Relaxed structures from a DFT study of P (Cmce)

They can include metastable forms and reference structures, such as a clean host or a free molecule. Learned potentials proposed many of the starting structures, and made any amorphous part.

A crystal (P4), relaxed in rev-vdW-DF2:
{"group": "Cmce", "cell": {"a": 3.331, "b": 10.568, "c": 4.384}, "sites": [["P", "8f", 0, 0.1023, 0.5792]]}

A crystal (P4), relaxed in r2SCAN+rVV10:
{"group": "Cmce", "cell": {"a": 3.302, "b": 10.694, "c": 4.468}, "sites": [["P", "8f", 0, 0.099, 0.5852]]}

A crystal (P4), relaxed in optB88-vdW:
{"group": "Cmce", "cell": {"a": 3.337, "b": 10.759, "c": 4.486}, "sites": [["P", "8f", 0, 0.1001, 0.5828]]}

A crystal (P4), relaxed in RPBE:
{"group": "Cmce", "cell": {"a": 3.321, "b": 14.813, "c": 4.76}, "sites": [["P", "8f", 0, 0.0709, 0.593]]}
